Relaxed crystal structures

ZnBeCr4S8 (F-43m), relaxed in r2SCAN:
{"group": "F-43m", "cell": {"a": 9.839}, "sites": [["Zn", "4a", 0, 0, 0], ["Be", "4c", 0.25, 0.25, 0.25], ["Cr", "16e", 0.6233, 0.6233, 0.6233], ["S", "16e", 0.3774, 0.3774, 0.3774], ["S", "16e", 0.8651, 0.8651, 0.8651]]}

ZnCr2F6 (P21/c), relaxed in r2SCAN:
{"group": "P2_1/n", "cell": {"a": 4.686, "b": 4.698, "c": 10.17, "beta": 95.17}, "sites": [["Zn", "2a", 0, 0, 0], ["Cr", "4e", 0.9978, -0.0173, 0.3328], ["F", "4e", 0.299, 0.2918, 0.0134], ["F", "4e", 0.2907, 0.2842, 0.3499], ["F", "4e", 0.3053, 0.3215, 0.6711]]}

ZnCrF5 (C2/c), relaxed in r2SCAN:
{"group": "C2/c", "cell": {"a": 8.342, "b": 6.164, "c": 7.318, "beta": 115.72}, "sites": [["Cr", "4a", 0, 0, 0], ["Zn", "4e", 0, 0.5231, 0.25], ["F", "4e", 0, 0.9008, 0.25], ["F", "8f", -0.03, 0.2999, 0.0352], ["F", "8f", 0.2475, 1.0515, 0.1364]]}

ZnMnCrO4 (C2/c), relaxed in r2SCAN:
{"group": "C2/c", "cell": {"a": 8.125, "b": 8.299, "c": 5.988, "beta": 133.59}, "sites": [["Mn", "4a", 0, 0, 0], ["Cr", "4d", 0.25, 0.25, 0.5], ["Zn", "4e", 0, 0.6286, 0.25], ["O", "8f", 0.2348, 0.0122, 0.5027], ["O", "8f", 0.0141, 0.2368, 0.0378]]}

ZnCrVO4 (Imma), relaxed in r2SCAN:
{"group": "Imma", "cell": {"a": 5.807, "b": 5.944, "c": 8.399}, "sites": [["Zn", "4e", 0, 0.25, 0.6275], ["Cr", "4a", 0, 0, 0], ["V", "4c", 0.25, 0.25, 0.25], ["O", "8h", 0, 0.0191, 0.2378], ["O", "8i", 0.2276, 0.25, 0.0087]]}

Zn2InCr3O8 (C2), relaxed in r2SCAN:
{"group": "C2", "cell": {"a": 8.487, "b": 8.498, "c": 8.432, "beta": 88.93}, "sites": [["In", "4c", 0.1291, 0, 0.1281], ["Cr", "4c", 0.8767, 0.2518, 0.1313], ["Cr", "4c", 0.3797, -0.0072, 0.3803], ["Cr", "4c", 0.6277, 0.2409, 0.3795], ["Zn", "4c", 0.2502, 0.3703, 0.2556], ["Zn", "2a", 0, 0.6211, 0], ["Zn", "2b", 0, 0.1182, 0.5], ["O", "4c", 0.1124, 0.2512, 0.1091], ["O", "4c", 0.8783, 0.0163, 0.1268], ["O", "4c", 0.6129, 0.0065, 0.3866], ["O", "4c", 0.3893, 0.2296, 0.3844], ["O", "4c", 0.1403, 0.7471, 0.1405], ["O", "4c", 0.3782, 0.9845, 0.1446], ["O", "4c", 0.1441, 0.977, 0.3815], ["O", "4c", 0.3653, 0.7569, 0.3686]]}

ZnMnCrO4 (P43), relaxed in r2SCAN:
{"group": "P4_3", "cell": {"a": 5.993, "c": 8.137}, "sites": [["Mn", "4a", -0.0048, 0.2556, 0.375], ["Cr", "4a", 0.4956, 0.2541, 0.3715], ["Zn", "4a", 0.2553, 0.7539, 0.2483], ["O", "4a", 0.7498, 0.4701, 0.3651], ["O", "4a", 0.7294, 0.012, 0.3583], ["O", "4a", 0.2438, 0.0317, 0.3851], ["O", "4a", 0.2655, 0.4877, 0.3827]]}

ZnMnCrO4 (C2221), relaxed in r2SCAN:
{"group": "C222_1", "cell": {"a": 8.715, "b": 8.174, "c": 8.22}, "sites": [["Mn", "8c", 0.1311, 0.1238, 0.3731], ["Cr", "8c", 0.8795, 0.3749, 0.3753], ["Zn", "4b", 0, 0.7552, 0.25], ["Zn", "4a", 0.2566, 0, 0], ["O", "8c", 0.1079, 0.3593, 0.3669], ["O", "8c", 0.8757, 0.1323, 0.3598], ["O", "8c", 0.1454, 0.8866, 0.3875], ["O", "8c", 0.377, 0.1158, 0.3879]]}

ZnMnCrO4 (C2/c), relaxed in r2SCAN:
{"group": "C2/c", "cell": {"a": 8.126, "b": 8.299, "c": 5.897, "beta": 132.67}, "sites": [["Zn", "4e", 0, 0.3786, 0.25], ["Mn", "4c", 0.25, 0.25, 0], ["Cr", "4a", 0, 0, 0], ["O", "8f", 0.0179, 0.2378, 0.0027], ["O", "8f", 0.2263, 0.0132, 0.9622]]}

Zn2MnCr3O8 (C2), relaxed in r2SCAN:
{"group": "C2", "cell": {"a": 8.504, "b": 8.248, "c": 8.266, "beta": 89.63}, "sites": [["Mn", "4c", 0.1298, 0, 0.1231], ["Cr", "4c", 0.8765, 0.2507, 0.1242], ["Cr", "4c", 0.3777, -0.0004, 0.375], ["Cr", "4c", 0.6256, 0.252, 0.376], ["Zn", "4c", 0.247, 0.3741, 0.2501], ["Zn", "2a", 0, 0.6295, 0], ["Zn", "2b", 0, 0.1251, 0.5], ["O", "4c", 0.1101, 0.2343, 0.117], ["O", "4c", 0.8724, 0.0112, 0.1084], ["O", "4c", 0.6114, 0.0114, 0.3854], ["O", "4c", 0.3903, 0.2418, 0.3837], ["O", "4c", 0.141, 0.765, 0.1347], ["O", "4c", 0.3797, 0.9881, 0.1399], ["O", "4c", 0.1407, 0.9929, 0.361], ["O", "4c", 0.3606, 0.7582, 0.3652]]}

Zn2MnCr3O8 (P2/c), relaxed in r2SCANh:
{"group": "P2/c", "cell": {"a": 5.867, "b": 8.333, "c": 5.903, "beta": 87.96}, "sites": [["Mn", "2a", 0, 0, 0], ["Cr", "4g", 0.2506, 0.2506, 0.2531], ["Cr", "2b", 0.5, 0.5, 0], ["Zn", "2e", 0, 0.6253, 0.25], ["Zn", "2f", 0.5, 0.8731, 0.25], ["O", "4g", 0.2336, 0.0139, 0.2711], ["O", "4g", 0.0096, 0.2385, 0.0229], ["O", "4g", 0.7276, 0.5113, 0.7433], ["O", "4g", 0.5062, 0.7371, 0.5223]]}

ZnFeCrO4 (Imma), relaxed in r2SCANh:
{"group": "Imma", "cell": {"a": 5.907, "b": 5.925, "c": 8.339}, "sites": [["Zn", "4e", 0, 0.25, 0.6266], ["Cr", "4a", 0, 0, 0], ["Fe", "4c", 0.25, 0.25, 0.25], ["O", "8h", 0, 0.0197, 0.2377], ["O", "8i", 0.2252, 0.25, 0.0081]]}

ZnFeCrO4 (P-4m2), relaxed in r2SCAN:
{"group": "P-4m2", "cell": {"a": 5.921, "c": 8.354}, "sites": [["Zn", "1a", 0, 0, 0], ["Zn", "1c", 0.5, 0.5, 0.5], ["Zn", "2g", 0, 0.5, 0.2521], ["Cr", "4j", 0.2484, 0, 0.3751], ["Fe", "4k", 0.249, 0.5, 0.8725], ["O", "4j", 0.267, 0, 0.1386], ["O", "4k", 0.2236, 0.5, 0.6309], ["O", "4j", 0.2264, 0, 0.6127], ["O", "4k", 0.2699, 0.5, 0.116]]}
